Relaxed surfaces of Mg6RbBF16 (C2/m)

Miller indices refer to the conventional cell with roughly a = 13.1 Å, b = 6.0 Å, c = 16.4 Å, beta = 83.6°. A slab's termination, or an adsorbate's site, needn't be the most stable one. Unless it was free, the lattice is the bulk crystal's, which may come from another functional.

A (001) slab (2 B, 32 F, 12 Mg and 2 Rb atoms), relaxed in r2SCAN:
48
Lattice="6.0228 0 0 -3.0114 6.5571 0 0 0 30.0409" pbc="T T F"
F 0 2.517 7.962
F 0 0.239 8.205
Rb 3.011 3.815 8.466
B 0 1.453 8.85
F 1.166 1.56 9.678
F 4.856 1.56 9.678
F -1.54 4.79 10.473
F 1.54 4.79 10.473
F 3.011 0.27 11.644
F 3.011 2.792 11.602
Mg 0 4.817 11.66
F 0 0.251 11.784
Mg 1.494 1.53 11.758
Mg 4.529 1.53 11.758
F 0 2.82 11.777
Mg 3.011 4.823 11.755
F -1.494 4.814 13.043
F 1.494 4.814 13.043
F 1.529 1.546 13.723
F 4.494 1.546 13.723
Mg 0 1.543 14.997
Mg 3.011 1.542 15.044
F 0 3.517 15.019
F 3.011 3.522 15.03
Mg -1.499 4.821 15.02
Mg 1.499 4.821 15.02
F 0 6.125 15.021
F 3.011 6.12 15.011
F 1.483 1.539 16.318
F 4.54 1.539 16.318
F -1.494 4.828 16.998
F 1.494 4.828 16.998
F 3.011 0.264 18.264
Mg 1.517 1.555 18.283
Mg 4.506 1.555 18.283
F 3.011 2.833 18.257
Mg 3.011 4.819 18.286
F 0 0.292 18.439
F 0 2.814 18.397
Mg 0 4.825 18.381
F -1.54 4.852 19.568
F 1.54 4.852 19.568
F 1.845 1.524 20.363
F 4.178 1.524 20.363
B 3.011 1.632 21.191
Rb 3.011 5.827 21.575
F 3.011 2.846 21.836
F 3.011 0.568 22.079

A (111) slab (4 B, 64 F, 24 Mg and 4 Rb atoms), relaxed in r2SCAN:
96
Lattice="7.2155 0 0 3.1241 16.9567 0 0 0 26.4552" pbc="T T F"
F 3.873 12.285 8.074
F 8.49 13.326 8.334
F 6.797 15.654 8.339
F 1.207 0.081 8.56
F 6.535 2.183 8.737
F 4.118 3.691 8.848
Mg 3.096 13.659 9.022
Mg 6.823 13.874 9.001
Mg 2.956 0.136 9.332
Mg 6.719 0.367 9.346
F 2.212 5.869 9.343
Rb 2.252 10.53 9.315
F 8.1 7.75 9.495
Mg 5.876 3.692 9.681
Mg 2.479 3.83 9.733
F 4.956 14.156 9.691
F 6.538 11.932 9.799
F 9.681 15.395 9.82
F 4.792 0.571 10.024
B 1.842 6.989 10.141
F 2.379 1.918 10.154
F 7.806 4.035 10.328
F 2.959 7.752 10.425
F 5.414 5.374 10.565
F 4.895 10.595 10.694
F 2.56 12.916 10.719
F 7.263 14.332 10.848
B 5.977 11.404 10.991
F 5.504 16.443 11.094
F 7.148 0.859 11.189
F 5.349 2.97 11.42
F 1.264 6.502 11.362
F 2.907 4.341 11.534
Rb 5.679 7.947 11.634
Mg 5.437 14.536 11.567
Mg 9.084 14.456 11.636
F 6.951 10.673 11.661
F 5.557 12.481 11.833
Mg 5.308 1.073 11.916
Mg 1.74 1.153 11.92
Mg 1.087 4.635 12.224
Mg 4.731 4.677 12.265
F 3.68 14.762 12.428
F 8.413 16.168 12.482
F 3.52 1.423 12.701
F 1.04 2.77 12.824
F 6.559 5.088 13.006
F 4.11 6.287 13.133
F 8.418 13.735 13.322
F 5.969 14.934 13.449
F 1.148 0.296 13.631
F 5.883 1.642 13.754
F 4.115 3.854 13.974
F 1.632 5.261 14.028
Mg 7.797 15.345 14.19
Mg 4.226 15.387 14.231
Mg 0.449 1.913 14.535
Mg 4.096 1.993 14.539
F 6.971 7.541 14.622
Mg 3.444 5.566 14.819
F 5.577 9.349 14.794
Rb 6.849 12.075 14.822
Mg 7.091 5.486 14.888
F 9.621 15.681 14.921
F 4.054 0.095 15.035
F 4.048 13.52 15.093
F 2.256 2.206 15.267
F 7.024 3.579 15.361
B 6.551 8.618 15.464
F 5.265 5.69 15.608
F 2.752 7.106 15.736
F 7.633 9.427 15.761
F 7.114 14.648 15.891
F 2.353 12.27 16.03
F 4.722 15.987 16.127
F 7.025 1.148 16.301
B 3.471 13.033 16.315
F 4.612 2.494 16.431
F 2.847 4.627 16.635
F 5.99 8.09 16.657
Mg 10.049 16.192 16.722
F 7.572 5.866 16.764
Mg 6.652 16.33 16.775
F 4.428 12.272 16.961
Mg 2.685 2.699 17.11
Mg 6.448 2.929 17.123
Rb 3.06 9.492 17.14
F 3.101 14.153 17.112
Mg 2.217 6.363 17.434
Mg 5.705 6.148 17.455
F 8.41 16.331 17.607
F 2.868 0.883 17.718
F 0.982 2.984 17.895
F 5.731 4.368 18.116
F 4.038 6.696 18.121
F 1.44 7.737 18.381

A (510) slab (10 B, 160 F, 60 Mg and 10 Rb atoms), relaxed in r2SCAN:
240
Lattice="16.4228 0 0 -0.6932 16.3558 0 0 0 28.3665" pbc="T T F"
F 9.294 4.798 7.683
F 14.538 3.841 8.028
F 16.166 1.699 8.051
F 5.018 0.494 8.227
Rb 11.332 6.445 8.311
F 11.46 9.61 8.433
F 6.009 14.775 8.431
F 11.311 13.455 8.481
Mg -0.075 3.552 8.618
Mg 8.16 3.864 8.728
F 14.614 7.359 8.74
Mg 6.811 0.316 8.848
F 6.832 2.42 8.812
Mg 15.116 0.577 9.046
F 1.723 3.671 9.087
F 16.119 5.649 9.079
F 12.862 11.311 9.104
F 3.415 12.347 9.15
F 13.089 15.472 9.096
Mg 13.032 13.423 9.239
Mg 4.809 13.624 9.227
F 11.783 3.936 9.305
F 6.672 4.91 9.264
F 2.129 0.266 9.446
F 8.632 0.419 9.353
F 13.501 1.579 9.427
B 11.817 10.402 9.496
B 15.096 6.427 9.649
F 14.86 13.366 9.573
Mg 13.636 3.589 9.701
F 8.391 13.008 9.708
Mg 3.994 0.321 9.843
Mg 5.466 3.517 9.852
F 10.703 11.167 9.948
F 3.358 14.691 9.889
F 14.007 5.588 10.04
Mg 12.372 0.151 10.14
F 4.056 2.259 10.125
Mg 10.244 13.237 10.084
Rb 15.281 9.859 10.239
F 15.486 3.204 10.348
Mg 2.123 13.182 10.346
F 10.226 15.249 10.289
F 9.025 3.442 10.377
F 4.113 4.76 10.402
F 0.662 11.966 10.527
F 5.953 0.21 10.607
F 10.967 1.431 10.608
F 12.282 9.628 10.552
F 15.89 0.123 10.688
F 5.68 9.591 10.671
Mg 2.621 3.532 10.808
F 15.584 7.078 10.783
Mg 10.96 3.393 10.947
F 5.64 13.114 10.866
F 12.112 13.341 10.92
Mg 9.518 0.104 11.047
F 0.748 14.463 10.991
Rb 5.822 6.78 11.129
F 9.029 7.169 11.065
Mg 1.424 0.101 11.201
F 10.54 5.468 11.289
Mg 15.724 13.145 11.349
F 1.346 2.06 11.435
Mg 7.585 13.109 11.422
F 12.835 3.344 11.524
F 7.273 10.997 11.529
F 6.323 3.451 11.611
F 7.491 15.085 11.561
F 1.273 4.614 11.695
F 3.304 0.106 11.78
B 6.164 10.163 11.824
F 14.37 11.829 11.821
F 12.493 16.341 11.849
F 8.179 1.308 11.932
B 9.509 6.195 11.937
F 9.48 13.009 11.973
Mg -0.056 3.26 12.13
F 2.936 12.855 12.088
Mg 8.22 3.234 12.211
F 8.428 5.308 12.239
F 14.372 14.349 12.234
Mg 6.111 16.292 12.346
F 5.133 10.943 12.438
Mg 14.388 16.29 12.515
Rb 9.889 9.659 12.564
F 15.023 1.886 12.682
F 3.539 3.196 12.712
F 10.106 3.164 12.689
F 6.561 9.179 12.73
Mg 12.989 12.914 12.651
Mg 4.83 12.988 12.694
F 4.73 14.943 12.836
F 15.034 4.452 12.889
F 0.145 9.411 12.901
F 9.715 16.225 12.917
F -0.132 16.241 13.004
F 9.985 6.768 13.098
F 5.475 1.186 13.152
F 11.597 11.672 13.152
F 0.157 12.908 13.22
F 6.712 13.005 13.198
Mg 13.621 3.214 13.35
Mg 5.393 3.125 13.375
Rb 0.323 6.504 13.353
F 3.687 6.965 13.408
F 11.653 14.229 13.465
F 5.102 5.191 13.649
Mg 3.358 16.215 13.553
Mg 11.587 16.176 13.657
F 12.259 1.773 13.8
F 1.738 10.773 13.833
Mg 10.232 12.882 13.824
F 7.28 3.205 13.917
Mg 2.018 12.868 13.888
F 0.779 3.205 13.976
F 2.02 14.824 14.011
F 12.23 4.332 14.111
B 0.616 9.941 14.087
F 6.933 16.105 14.12
F 13.482 16.139 14.247
B 4.07 5.946 14.28
F 8.878 11.556 14.255
F 2.666 1.064 14.355
F 3.907 12.683 14.391
F 13.829 12.682 14.449
Mg 2.668 3.019 14.479
Mg 10.877 3.006 14.542
F 2.948 5.115 14.533
F 8.85 14.115 14.567
F -0.417 10.696 14.717
Mg 8.828 16.067 14.71
Mg 0.634 16.028 14.813
F 9.456 1.659 14.901
F 0.999 8.923 14.958
Rb 4.363 9.384 15.013
Mg 7.488 12.674 15.017
Mg 15.715 12.763 14.991
F 4.529 2.98 15.147
F 14.396 2.882 15.168
F 9.512 4.216 15.214
F 15.633 14.702 15.214
F 11.124 9.119 15.269
F 4.125 16.003 15.362
F 10.7 16.019 15.449
F 16.378 0.944 15.531
F 4.54 6.476 15.466
F 6.075 11.436 15.477
F 14.547 6.709 15.636
Mg 16.279 2.899 15.673
Mg 8.119 2.974 15.716
F 1.146 12.691 15.654
F 11.003 12.724 15.677
F 6.085 14.002 15.684
Rb 11.219 6.228 15.803
F 15.976 4.945 15.928
Mg 6.027 15.954 15.851
Mg 14.305 15.952 16.021
F 6.736 1.539 16.133
F 12.681 10.58 16.127
Mg 4.742 12.627 16.236
Mg 12.888 12.654 16.156
F 1.75 3.033 16.278
F 11.629 2.879 16.393
B 11.6 9.692 16.429
F 12.93 14.58 16.434
F 6.739 4.059 16.546
B 14.945 5.724 16.543
F 7.922 15.903 16.517
F 1.382 15.782 16.587
F 3.413 11.274 16.671
F 13.617 0.803 16.806
F 13.835 4.891 16.837
F 14.785 12.437 16.756
F 8.274 12.544 16.842
Mg 13.524 2.779 16.944
F 3.34 13.828 16.931
Mg 5.384 2.743 17.018
F 10.569 10.42 17.077
Rb 15.287 9.107 17.237
Mg 3.262 15.787 17.165
F 12.079 8.719 17.302
Mg 11.591 15.783 17.319
F 3.938 1.424 17.376
F 8.996 2.547 17.447
Mg 10.149 12.494 17.42
F 15.469 2.774 17.501
F 5.525 8.81 17.584
Mg 2.065 12.356 17.559
F 15.428 6.296 17.695
F 5.218 15.765 17.679
F 4.024 3.921 17.839
F 8.826 6.26 17.814
F 10.141 14.457 17.759
F 15.155 15.677 17.759
Mg 2.562 2.706 18.02
F 0.572 11.128 17.965
F 12.083 12.445 17.99
F 5.623 12.684 18.018
F 10.882 0.639 18.078
Rb 5.828 6.029 18.127
F 0.629 13.629 18.241
Mg 8.737 15.737 18.227
Mg 10.864 2.651 18.283
F 7.102 10.3 18.326
F 10.406 4.721 18.419
F 1.328 1.197 18.477
Mg 15.643 12.371 18.515
Mg 0.692 15.567 18.523
F 12.717 2.88 18.659
B 6.012 9.461 18.718
Mg 7.472 12.299 18.665
F 6.248 2.522 18.793
B 9.292 5.486 18.871
F 7.607 14.309 18.939
F 2.557 15.622 18.921
F 12.476 15.469 19.013
Mg 16.299 2.264 19.14
Mg 8.076 2.465 19.128
F 14.437 10.978 19.102
F 9.325 11.951 19.062
F 1.271 3.54 19.217
F 8.019 0.416 19.271
F 8.246 4.577 19.263
F 4.99 10.239 19.287
F 2.963 12.217 19.279
Mg 5.992 15.311 19.32
Mg 14.297 15.571 19.519
F 6.495 8.529 19.626
Mg 12.949 12.024 19.638
F 14.276 13.467 19.555
Mg 4.761 12.336 19.748
F 15.099 1.113 19.936
F 9.798 2.433 19.885
F 9.649 6.278 19.934
Rb 9.776 9.443 20.056
F -0.332 15.394 20.14
F 6.571 12.047 20.338
F 4.942 14.189 20.316
F 11.814 11.09 20.683

A (401) slab (8 B, 128 F, 48 Mg and 8 Rb atoms), relaxed in r2SCAN with the first 82 atoms held:
192
Lattice="6.0228 0 0 3.0114 32.7022 0 0 0 28.9543" pbc="T T F"
F 3.011 23.272 12.198
B 6.023 10.212 12.35
F 1.163 11.03 12.323
F 4.859 11.03 12.323
F 4.486 28.167 12.444
F 7.559 28.167 12.444
Rb 6.023 6.671 12.457
Mg 1.496 13.107 12.549
Mg 4.527 13.107 12.549
Mg 3.011 29.438 12.536
Mg 6.023 29.351 12.531
F 1.528 15.061 12.72
F 4.495 15.061 12.72
F 4.527 30.73 12.665
F 7.518 30.73 12.665
Mg 1.511 0 12.845
Mg 4.512 0 12.845
Mg 6.023 16.328 12.843
Mg 3.011 16.374 12.848
F 1.516 1.972 13.026
F 4.507 1.972 13.026
F 4.54 17.641 12.97
F 7.506 17.641 12.97
Mg 4.507 19.595 13.141
Mg 7.538 19.595 13.141
Mg 6.023 3.264 13.154
Mg 3.011 3.351 13.159
F 1.475 4.535 13.246
F 4.548 4.535 13.246
Rb 3.011 26.031 13.233
B 3.011 22.49 13.341
F 4.175 21.672 13.367
F 7.871 21.672 13.367
F 6.023 9.431 13.492
F 3.011 12.868 13.791
F 6.023 13.001 13.822
F 3.011 32.589 14.14
F 6.023 32.578 14.144
F 3.011 19.463 14.422
F 6.023 19.633 14.411
F 3.011 23.299 14.476
F 6.023 25.445 14.478
F 3.011 29.111 14.544
F 6.023 29.281 14.533
F 3.011 16.166 14.811
F 6.023 16.155 14.814
F 6.023 3.041 15.132
F 3.011 3.174 15.164
F 6.023 6.611 15.462
B 6.023 26.254 15.614
F 4.859 27.072 15.587
F 7.186 27.072 15.587
F 1.475 11.507 15.708
F 4.548 11.507 15.708
Rb 6.023 22.713 15.721
Mg 3.011 12.691 15.795
Mg 6.023 12.778 15.8
Mg 4.527 29.149 15.813
Mg 7.519 29.149 15.813
F 1.516 14.07 15.929
F 4.507 14.07 15.929
F 4.495 31.103 15.984
F 7.551 31.103 15.984
Mg 1.511 16.042 16.109
Mg 4.512 16.042 16.109
Mg 3.011 32.416 16.112
Mg 6.023 32.37 16.107
F 1.528 0.98 16.234
F 4.495 0.98 16.234
F 4.507 18.014 16.289
F 7.539 18.014 16.289
Mg 1.496 2.935 16.405
Mg 4.527 2.935 16.405
Mg 6.023 19.306 16.418
Mg 3.011 19.393 16.423
Rb 6.023 9.371 16.497
F 4.548 20.577 16.51
F 7.498 20.577 16.51
F 1.163 5.012 16.631
F 4.859 5.012 16.631
B 6.023 5.83 16.605
F 6.023 25.472 16.756
F 3.011 29.823 8.037
F 6.023 29.606 8.057
F 3.011 26 8.186
F 3.011 16.827 8.335
F 6.023 16.775 8.31
F 3.011 3.738 8.644
F 6.023 3.935 8.712
F 1.536 12.171 8.958
F 4.487 12.171 8.958
F 3.011 7.242 9.124
Mg 4.512 29.704 9.192
Mg 7.533 29.704 9.192
Mg 6.023 13.309 9.311
Mg 3.011 13.377 9.319
F 1.502 14.622 9.292
F 4.521 14.622 9.292
Rb 3.011 23.482 9.256
B 3.011 26.828 9.305
F 4.167 27.618 9.331
F 7.879 27.618 9.331
F 4.551 31.78 9.302
F 7.494 31.78 9.302
F 1.472 1.547 9.529
F 4.551 1.547 9.529
Mg 4.526 16.634 9.468
Mg 7.519 16.634 9.468
Mg 6.023 0.236 9.64
Mg 3.011 0.321 9.647
F 4.476 21.083 9.57
F 7.57 21.083 9.57
Mg 1.514 3.583 9.795
Mg 4.509 3.583 9.795
F 4.555 18.632 9.78
F 7.49 18.632 9.78
Mg 3.011 19.82 9.895
Mg 6.023 19.938 9.92
Rb 3.011 9.868 9.971
F 1.85 5.664 10.321
F 4.172 5.664 10.321
B 3.011 6.465 10.266
F 3.011 25.978 10.451
F 6.023 29.64 10.571
F 3.011 29.777 10.585
F 3.011 16.508 10.87
F 6.023 16.481 10.87
F 3.011 3.316 11.157
F 6.023 3.457 11.165
F 6.023 9.426 11.2
F 3.011 13.021 11.245
F 6.023 13.208 11.24
F 3.011 7.321 11.394
F 3.011 0.126 11.557
F 6.023 0.117 11.561
F 3.011 19.78 11.834
F 6.023 19.937 11.874
F 3.011 28.807 17.08
F 6.023 28.964 17.12
F 3.011 15.916 17.397
F 6.023 15.925 17.393
F 3.011 8.721 17.561
F 6.023 2.834 17.714
F 3.011 3.021 17.709
F 6.023 6.616 17.755
F 6.023 12.585 17.789
F 3.011 12.726 17.798
F 6.023 32.236 18.084
F 3.011 32.263 18.084
F 6.023 18.967 18.369
F 3.011 19.105 18.383
F 6.023 22.766 18.504
F 1.85 10.378 18.633
F 4.172 10.378 18.633
B 3.011 9.577 18.689
Rb 3.011 6.174 18.983
Mg 3.011 28.806 19.034
Mg 6.023 28.924 19.059
Mg 1.514 12.459 19.159
Mg 4.509 12.459 19.159
F 4.479 30.112 19.174
F 7.566 30.112 19.174
Mg 3.011 15.721 19.307
Mg 6.023 15.806 19.314
F 1.472 14.495 19.425
F 4.551 14.495 19.425
F 4.558 27.661 19.384
F 7.487 27.661 19.384
Mg 4.508 32.11 19.486
Mg 7.538 32.11 19.486
Mg 3.011 2.665 19.635
Mg 6.023 2.733 19.643
F 4.868 21.126 19.623
F 7.178 21.126 19.623
B 6.023 21.916 19.649
F 1.502 1.42 19.662
F 4.521 1.42 19.662
F 4.483 16.965 19.653
F 7.563 16.965 19.653
Rb 6.023 25.262 19.699
F 3.011 8.8 19.83
Mg 4.522 19.04 19.762
Mg 7.524 19.04 19.762
F 1.536 3.871 19.997
F 4.487 3.871 19.997
F 6.023 12.107 20.242
F 3.011 12.304 20.311
F 6.023 31.917 20.62
F 3.011 31.969 20.644
F 6.023 22.744 20.768
F 6.023 18.921 20.918
F 3.011 19.139 20.898

A (201) slab (4 B, 64 F, 24 Mg and 4 Rb atoms), relaxed in r2SCAN with the first 41 atoms held:
96
Lattice="6.0228 0 0 3.0114 16.977 0 0 0 29.946" pbc="T T F"
Mg 4.527 16.643 12.627
Mg 7.519 16.643 12.627
F 6.023 12.854 12.846
F 1.483 1.551 13.171
F 4.54 1.551 13.171
F 6.023 6.268 13.227
F 3.011 6.393 13.283
Mg 3.011 2.771 13.535
Mg 6.023 2.815 13.548
F 3.011 16.17 13.8
F 1.528 4.034 13.912
F 4.495 4.034 13.912
F 6.023 16.295 13.857
F 6.023 9.709 14.237
Mg 1.496 5.92 14.456
Mg 4.527 5.92 14.456
F 4.859 7.914 15.077
F 7.186 7.914 15.077
B 6.023 8.722 15.208
F 3.011 2.222 15.436
F 6.023 2.233 15.435
F 4.548 14.466 15.42
F 7.498 14.466 15.42
F 6.023 5.544 15.687
F 3.011 5.713 15.709
Mg 3.011 15.611 15.733
Rb 6.023 12.218 15.783
Mg 6.023 15.695 15.754
F 4.507 16.939 16.129
F 7.539 16.939 16.129
F 6.023 9.297 16.478
Mg 1.5 1.862 16.685
Mg 4.523 1.862 16.685
F 3.011 11.404 16.892
F 1.495 3.762 17.241
F 4.527 3.762 17.241
Mg 3.011 5.006 17.616
Mg 6.023 5.09 17.637
Rb 3.011 8.483 17.587
F 6.023 14.988 17.661
F 3.011 15.157 17.683
F 3.011 11.678 8.178
F 4.489 16.453 8.918
F 7.557 16.453 8.918
F 1.865 9.911 9.086
F 4.158 9.911 9.086
F 3.011 4.025 9.155
F 6.023 4.062 9.186
B 3.011 10.686 9.166
Mg 3.011 0.52 9.502
Mg 6.023 0.585 9.52
Rb 3.011 14.039 9.485
F 1.51 1.785 9.786
F 4.512 1.785 9.786
Mg 1.516 3.746 10.28
Mg 4.507 3.746 10.28
F 3.011 11.365 10.442
F 6.023 13.329 10.607
F 1.543 5.648 10.919
F 4.48 5.648 10.919
Rb 6.023 10.417 11.082
F 3.011 16.802 11.338
F 3.011 0.013 11.373
Mg 6.023 6.782 11.35
Mg 3.011 6.915 11.375
F 1.454 8.049 11.454
F 4.568 8.049 11.454
F 3.011 3.326 11.646
F 6.023 3.355 11.652
B 6.023 13.849 11.893
F 4.858 14.669 12.035
F 7.188 14.669 12.035
F 3.011 1.529 17.947
F 6.023 1.516 17.957
F 1.537 6.223 17.986
F 4.486 6.223 17.986
B 3.011 11.928 18.185
F 4.177 12.729 18.324
F 7.869 12.729 18.324
Mg 4.507 14.658 18.996
Mg 7.538 14.658 18.996
F 3.011 10.911 19.109
F 3.011 4.327 19.512
F 6.023 4.382 19.523
F 4.551 16.645 19.563
F 7.495 16.645 19.563
Mg 6.023 0.825 19.737
Mg 3.011 0.895 19.745
F 6.023 14.269 20.064
F 3.011 14.48 20.153
F 1.491 1.998 20.401
F 4.532 1.998 20.401
Mg 1.502 3.945 20.812
Mg 4.521 3.945 20.812
F 3.011 4.025 21.951
F 6.023 4.014 21.959

A (512) slab (10 B, 160 F, 60 Mg and 10 Rb atoms), relaxed in r2SCAN:
240
Lattice="16.4228 0 0 4.6858 16.5931 0 0 0 28.6412" pbc="T T F"
F 16.316 11.391 7.913
F 15.011 6.162 8.032
F 14.781 2.384 8.419
F 7.223 14.375 8.421
F 12.451 15.621 8.432
F 9.466 1.097 8.478
F 5.624 12.191 8.522
Rb 15.6 8.947 8.693
F 16.387 4.526 8.877
F 6.895 3.634 9.147
Mg 7.383 12.583 9.125
Mg 14.238 15.831 9.06
F 16.539 0.422 9.182
Mg 8.273 2.292 9.205
Mg 16.512 2.492 9.159
B 15.357 5.468 9.173
Mg 15.582 12.431 9.183
F 14.198 13.765 9.268
Mg 6.13 15.573 9.274
F 5.666 8.792 9.364
F 1.915 2.509 9.532
F 11.858 2.956 9.6
F 9.178 12.404 9.602
F 16.063 15.725 9.567
F 14.243 4.773 9.695
F 4.536 14.586 9.748
F 9.58 15.876 9.665
F 7.206 10.447 9.778
F 14.167 11.268 9.768
F 19.188 12.308 9.778
F 6.79 1.263 9.854
Mg 13.717 2.765 9.996
Mg 11.449 15.866 10.044
F 15.831 6.374 10.131
Mg 4.624 12.564 10.108
Mg 5.566 2.714 10.294
B 6.119 9.699 10.293
Mg 19.818 16.087 10.316
F 13.675 0.757 10.353
F 4.224 4.06 10.373
Mg 12.91 12.583 10.38
Rb 6.024 6.177 10.497
F 9.039 6.657 10.458
F 11.544 13.959 10.496
F 5.071 10.582 10.68
F 15.586 2.657 10.84
F 9.091 2.906 10.795
F 16.477 12.793 10.827
F 6.492 12.982 10.814
F 13.379 16.122 10.796
F 11.459 11.48 10.949
F 18.414 14.861 10.916
F 6.908 16.152 10.872
F 4.167 1.589 11.021
F 10.589 5.101 11.144
Mg 2.749 3.032 11.227
Rb 9.609 9.457 11.23
Mg 16.965 16.223 11.222
Mg 11.057 3.018 11.315
Mg 10.075 12.859 11.294
F 6.554 9.016 11.443
Mg 18.412 12.929 11.386
Mg 8.85 16.215 11.388
B 9.567 5.971 11.55
F 16.472 9.381 11.492
F 10.945 1.042 11.614
F 1.367 4.318 11.669
F 8.759 14.28 11.775
F 12.943 3.117 11.868
F 6.399 3.309 11.961
F 18.083 10.912 12.042
F 3.871 12.944 11.963
F 10.745 16.274 11.952
F 20.633 16.403 12.014
F 8.49 5.209 12.12
F 13.771 12.924 12.083
F 8.763 11.763 12.238
F 15.618 15.087 12.203
F 1.434 1.825 12.25
Mg 16.436 3.199 12.527
F 10.04 6.871 12.492
B 16.952 10.199 12.506
Mg 14.257 16.499 12.504
Mg 8.302 3.216 12.611
Mg 7.379 13.069 12.601
Mg 15.671 13.187 12.633
F 3.733 7.105 12.666
Mg 6.109 16.505 12.671
Rb 16.862 6.647 12.755
F 8.182 1.283 12.884
F 15.126 4.581 12.917
F 15.934 11.118 12.896
F 6.06 14.569 12.993
F 13.162 0.027 13.064
F 3.618 3.347 13.092
F 10.185 3.26 13.079
F 10.992 13.272 13.142
F 17.552 13.309 13.113
F 8.008 16.587 13.165
F 5.178 5.51 13.432
F 12.926 15.316 13.413
F 15.088 2.059 13.465
Rb 4.265 9.946 13.52
F 5.992 12.03 13.456
F 17.314 9.441 13.614
Mg 6.815 0.08 13.704
Mg 13.687 3.516 13.663
Mg 15.027 0.13 13.8
Mg 5.477 3.449 13.766
B 4.141 6.413 13.804
Mg 4.638 13.392 13.763
Mg 12.847 13.4 13.804
F 10.979 9.768 13.878
F 5.471 1.509 14.034
F 12.302 4.81 14.07
F 19.68 14.785 14.1
F 10.393 0.257 14.258
F 7.359 3.637 14.258
F 17.275 3.724 14.294
F 3.03 5.686 14.316
F 12.557 11.374 14.325
F 14.734 13.336 14.347
F 0.508 0.209 14.384
F 8.228 13.422 14.384
F 12.33 2.274 14.542
F 19.707 12.249 14.571
F 10.116 15.551 14.607
Mg 12.297 0.336 14.841
Mg 2.74 3.659 14.838
F 4.607 7.292 14.763
B 11.445 10.646 14.837
Mg 4.086 0.387 14.938
Mg 10.949 3.668 14.878
Mg 10.11 13.611 14.875
F 14.696 7.619 15.028
Mg 18.322 13.543 14.978
Rb 11.322 7.113 15.121
F 2.66 1.744 15.228
F 9.595 5.029 15.185
F 10.408 11.549 15.21
F 16.922 15 15.176
F 7.578 0.473 15.476
F 4.595 3.787 15.499
F 14.458 3.75 15.528
F 11.969 13.712 15.549
F 14.161 0.439 15.578
F 9.527 2.491 15.649
F 5.402 13.799 15.562
F 16.076 5.941 15.745
F 16.884 12.479 15.724
F 7.405 15.776 15.757
Rb 15.147 10.413 15.886
Mg 9.478 0.555 15.971
Mg 16.338 3.872 16.008
Mg 8.208 3.991 16.04
F 11.854 9.955 15.975
Mg 7.285 13.843 16.031
Mg 1.33 0.56 16.137
B 15.057 6.86 16.135
F 5.547 10.188 16.149
Mg 15.573 13.86 16.114
F 16.391 1.972 16.439
F 6.824 5.297 16.403
F 14.153 15.235 16.391
F 7.097 11.851 16.521
F 11.376 0.657 16.627
F 1.815 4.136 16.559
F 13.926 6.148 16.599
F 4.841 0.785 16.689
F 11.715 4.116 16.678
F 9.188 13.75 16.68
F 19.066 13.942 16.773
F 6.828 2.779 16.866
F 14.22 12.741 16.973
F 4.642 16.018 17.027
F 15.538 7.678 17.149
B 6.02 11.089 17.092
F 9.032 8.044 17.198
Mg 6.736 0.844 17.253
Mg 13.597 4.131 17.255
Mg 5.512 4.201 17.348
Mg 4.529 14.042 17.327
Mg 15.044 0.837 17.419
Rb 5.978 7.602 17.411
Mg 12.837 14.027 17.415
F 4.998 11.958 17.498
F 11.42 15.471 17.62
F 13.595 2.198 17.726
F 4.128 5.579 17.692
F 2.207 0.938 17.845
F 8.679 0.908 17.769
F 9.095 4.077 17.828
F 15.533 4.266 17.814
F 6.496 14.153 17.846
F 16.423 14.403 17.801
F 10.516 6.477 17.961
F 4.042 3.101 18.145
Rb 9.562 10.882 18.144
F 6.548 10.402 18.183
Mg 12.191 0.973 18.325
Mg 2.677 4.476 18.261
B 9.467 7.36 18.348
F 11.363 13 18.268
Mg 10.021 14.345 18.347
F 18.335 16.302 18.288
Mg 10.963 4.495 18.534
F 16.178 10.685 18.51
Mg 4.137 1.194 18.597
Mg 18.292 14.295 18.645
F 8.797 15.796 18.787
F 11.05 2.473 18.893
F 12.821 4.751 18.864
F 17.842 5.791 18.873
F 8.38 6.613 18.863
F 17.767 12.287 18.946
F 6.006 1.183 18.976
F 6.408 4.655 19.039
F 20.151 14.103 19.042
F 15.946 1.335 19.074
F 13.672 14.55 19.109
F 9.921 8.267 19.278
Mg 9.457 1.486 19.368
F 1.389 3.294 19.373
Mg 7.314 14.767 19.436
F 10.784 0.044 19.459
Mg 8.204 4.477 19.517
Mg 16.428 4.628 19.458
B 16.652 11.592 19.469
F 8.692 13.426 19.494
Mg 15.498 14.567 19.482
Mg 1.348 1.229 19.581
F 15.622 12.533 19.764
Rb 16.409 8.113 19.948
F 9.963 4.869 20.119
F 3.136 1.438 20.209
F 8.363 2.685 20.22
F 17.228 14.676 20.223
F 6.12 15.963 20.164
F 16.998 10.897 20.609
F 15.694 5.669 20.729
